Relaxed structures: Hf(0001) on YF3(001) (β-YF3 structure)

The metal film is strained to fit the substrate, and the learned potential PET-MAD placed it. DFT then relaxed the substrate's upper half and the film's two nearest planes, with the rest of the film rigid.

The interface (48 F, 40 Hf and 16 Y atoms), relaxed in r2SCAN+rVV10:
104
Lattice="6.3644 0 0 0 13.6768 0 0 0 29.0779" pbc="T T F"
F 2.522 0.232 5.5
F 2.521 3.185 5.501
F 2.522 7.071 5.5
F 2.521 10.023 5.501
F 0.271 5.128 6.167
F 0.271 11.967 6.167
Y 3.981 1.709 6.3
Y 3.981 8.547 6.3
Y 2.377 5.128 6.665
Y 2.377 11.966 6.665
F 6.081 1.709 6.825
F 6.081 8.548 6.825
F 4.338 3.858 6.897
F 4.338 6.398 6.897
F 4.338 10.697 6.897
F 4.338 13.237 6.897
F 1.156 3.779 8.04
F 1.156 6.478 8.039
F 1.156 10.618 8.04
F 1.156 13.316 8.039
F 3.018 1.71 8.199
Y 5.627 5.129 8.245
F 3.018 8.548 8.199
Y 5.627 11.967 8.245
Y 0.832 1.71 8.853
Y 0.832 8.548 8.853
F 3.321 5.129 8.955
F 3.321 11.967 8.955
F 5.308 0.432 9.094
F 5.308 2.987 9.094
F 5.308 7.271 9.094
F 5.308 9.825 9.094
F 2.202 2.992 10.241
F 2.203 7.254 10.214
F 2.169 9.817 10.243
F 2.169 0.44 10.252
F 0.257 11.97 10.303
F 0.194 5.114 10.381
Y 4.069 1.69 10.529
Y 4.054 8.557 10.549
Y 2.403 5.128 10.962
Y 2.409 11.956 11.01
F 6.253 1.778 11.131
F 6.237 8.478 11.136
F 4.3 10.697 11.339
F 4.314 13.232 11.33
F 4.255 3.85 11.536
F 4.25 6.388 11.497
F 1.229 6.387 12.423
F 1.09 10.695 12.421
F 1.129 13.206 12.425
F 3.116 1.653 12.466
F 1.201 3.856 12.475
F 3.026 8.566 12.466
Y 5.692 5.143 12.751
Y 5.595 11.967 12.752
Y 1.086 1.657 13.098
Y 0.987 8.569 13.15
F 3.432 11.998 13.428
F 5.436 0.6 13.507
F 5.315 9.705 13.513
F 5.605 7.087 13.812
F 5.638 3.219 14.045
F 3.771 5.136 14.088
Hf 5.242 0.852 15.641
Hf 4.994 9.561 15.635
Hf 3.413 12.068 15.551
Hf 3.912 3.651 15.734
Hf 0.74 3.724 15.868
Hf 2.849 6.503 15.943
Hf 6.288 6.768 15.912
Hf 0.318 12.042 16.141
Hf 2.193 1.106 16.166
Hf 1.683 9.275 16.244
Hf 2.337 4.594 18.192
Hf 5.445 4.81 18.156
Hf 4.501 7.671 18.193
Hf 0.446 1.984 18.32
Hf 4.971 13.019 18.332
Hf 3.849 2.118 18.398
Hf 6.339 10.202 18.435
Hf 3.336 10.358 18.363
Hf 1.918 12.91 18.428
Hf 1.345 7.411 18.463
Hf 2.338 1.094 20.939
Hf 5.52 1.094 20.939
Hf 1.065 3.829 20.939
Hf 4.248 3.829 20.939
Hf 2.975 6.564 20.939
Hf 6.157 6.564 20.939
Hf 1.702 9.3 20.939
Hf 4.884 9.3 20.939
Hf 0.429 12.035 20.939
Hf 3.611 12.035 20.939
Hf 0.853 2.005 23.453
Hf 4.035 2.005 23.453
Hf 2.763 4.741 23.453
Hf 5.945 4.741 23.453
Hf 1.49 7.476 23.453
Hf 4.672 7.476 23.453
Hf 0.217 10.211 23.453
Hf 3.399 10.211 23.453
Hf 2.126 12.947 23.453
Hf 5.308 12.947 23.453

The strained film alone (40 Hf atoms), relaxed in r2SCAN+rVV10:
40
Lattice="6.3644 0 0 0 13.6768 0 0 0 29.0779" pbc="T T F"
Hf 0.75 3.747 15.865
Hf 3.924 3.723 15.87
Hf 4.84 9.328 15.948
Hf 2.187 1.129 15.973
Hf 5.364 1.106 15.958
Hf 1.648 9.31 15.964
Hf 0.289 12.02 15.954
Hf 3.49 12.037 15.953
Hf 3.017 6.584 16.064
Hf 6.206 6.6 16.06
Hf 2.325 4.709 18.241
Hf 5.505 4.716 18.234
Hf 0.548 2.032 18.335
Hf 0.001 10.251 18.332
Hf 3.188 10.26 18.326
Hf 1.85 12.975 18.307
Hf 5.025 12.973 18.308
Hf 3.737 2.031 18.353
Hf 1.377 7.566 18.382
Hf 4.559 7.575 18.375
Hf 2.338 1.094 20.939
Hf 5.52 1.094 20.939
Hf 1.065 3.829 20.939
Hf 4.248 3.829 20.939
Hf 2.975 6.564 20.939
Hf 6.157 6.564 20.939
Hf 1.702 9.3 20.939
Hf 4.884 9.3 20.939
Hf 0.429 12.035 20.939
Hf 3.611 12.035 20.939
Hf 0.853 2.005 23.453
Hf 4.035 2.005 23.453
Hf 2.763 4.741 23.453
Hf 5.945 4.741 23.453
Hf 1.49 7.476 23.453
Hf 4.672 7.476 23.453
Hf 0.217 10.211 23.453
Hf 3.399 10.211 23.453
Hf 2.126 12.947 23.453
Hf 5.308 12.947 23.453

The substrate's slab alone (48 F and 16 Y atoms), relaxed in r2SCAN+rVV10:
64
Lattice="6.3644 0 0 0 13.6768 0 0 0 29.0779" pbc="T T F"
F 2.522 0.232 5.5
F 2.521 3.185 5.501
F 2.522 7.071 5.5
F 2.521 10.023 5.501
F 0.271 5.128 6.167
F 0.271 11.967 6.167
Y 3.981 1.709 6.3
Y 3.981 8.547 6.3
Y 2.377 5.128 6.665
Y 2.377 11.966 6.665
F 6.081 1.709 6.825
F 6.081 8.548 6.825
F 4.338 3.858 6.897
F 4.338 6.398 6.897
F 4.338 10.697 6.897
F 4.338 13.237 6.897
F 1.156 3.779 8.04
F 1.156 6.478 8.039
F 1.156 10.618 8.04
F 1.156 13.316 8.039
F 3.018 1.71 8.199
Y 5.627 5.129 8.245
F 3.018 8.548 8.199
Y 5.627 11.967 8.245
Y 0.832 1.71 8.853
Y 0.832 8.548 8.853
F 3.321 5.129 8.955
F 3.321 11.967 8.955
F 5.308 0.432 9.094
F 5.308 2.987 9.094
F 5.308 7.271 9.094
F 5.308 9.825 9.094
F 2.146 0.429 10.251
F 2.146 2.99 10.251
F 2.146 7.268 10.251
F 2.146 9.828 10.251
F 0.238 5.129 10.382
F 0.238 11.968 10.382
Y 3.988 1.71 10.508
Y 3.988 8.548 10.508
F 6.201 1.709 11.141
Y 2.464 5.129 11.101
F 6.201 8.548 11.141
Y 2.464 11.967 11.101
F 4.366 3.786 11.297
F 4.366 6.471 11.297
F 4.366 10.625 11.297
F 4.366 13.31 11.297
F 2.905 1.709 12.525
F 1.178 3.856 12.462
F 1.178 6.401 12.461
F 2.905 8.548 12.525
F 1.178 10.694 12.462
F 1.178 13.24 12.461
Y 5.582 5.128 12.679
Y 5.582 11.967 12.679
Y 0.797 1.709 13.042
Y 0.797 8.548 13.042
F 3.479 5.129 13.18
F 3.479 11.967 13.18
F 5.708 0.233 13.842
F 5.707 3.185 13.842
F 5.708 7.071 13.842
F 5.707 10.024 13.842

The strained film alone (40 Hf atoms), relaxed in r2SCAN+rVV10:
40
Lattice="6.3644 0 0 0 13.6768 0 0 0 29.0779" pbc="T T F"
Hf 1.714 0.682 16.019
Hf 4.896 0.682 16.019
Hf 0.441 3.417 16.019
Hf 3.623 3.417 16.019
Hf 2.351 6.153 16.019
Hf 5.533 6.153 16.019
Hf 1.078 8.888 16.019
Hf 4.26 8.888 16.019
Hf 2.987 11.623 16.019
Hf 6.169 11.623 16.019
Hf 0.071 1.608 18.376
Hf 3.254 1.608 18.376
Hf 1.981 4.344 18.376
Hf 5.163 4.344 18.376
Hf 0.708 7.079 18.376
Hf 3.89 7.079 18.376
Hf 2.617 9.815 18.376
Hf 5.799 9.815 18.376
Hf 1.344 12.55 18.376
Hf 4.526 12.55 18.376
Hf 1.795 0.689 20.995
Hf 4.977 0.689 20.995
Hf 0.522 3.424 20.995
Hf 3.704 3.424 20.995
Hf 2.431 6.159 20.995
Hf 5.614 6.159 20.995
Hf 1.159 8.895 20.995
Hf 4.341 8.895 20.995
Hf 3.068 11.63 20.995
Hf 6.25 11.63 20.995
Hf 0.31 1.6 23.508
Hf 3.492 1.6 23.508
Hf 2.219 4.336 23.508
Hf 5.402 4.336 23.508
Hf 0.947 7.071 23.508
Hf 4.129 7.071 23.508
Hf 2.856 9.806 23.508
Hf 6.038 9.806 23.508
Hf 1.583 12.542 23.508
Hf 4.765 12.542 23.508
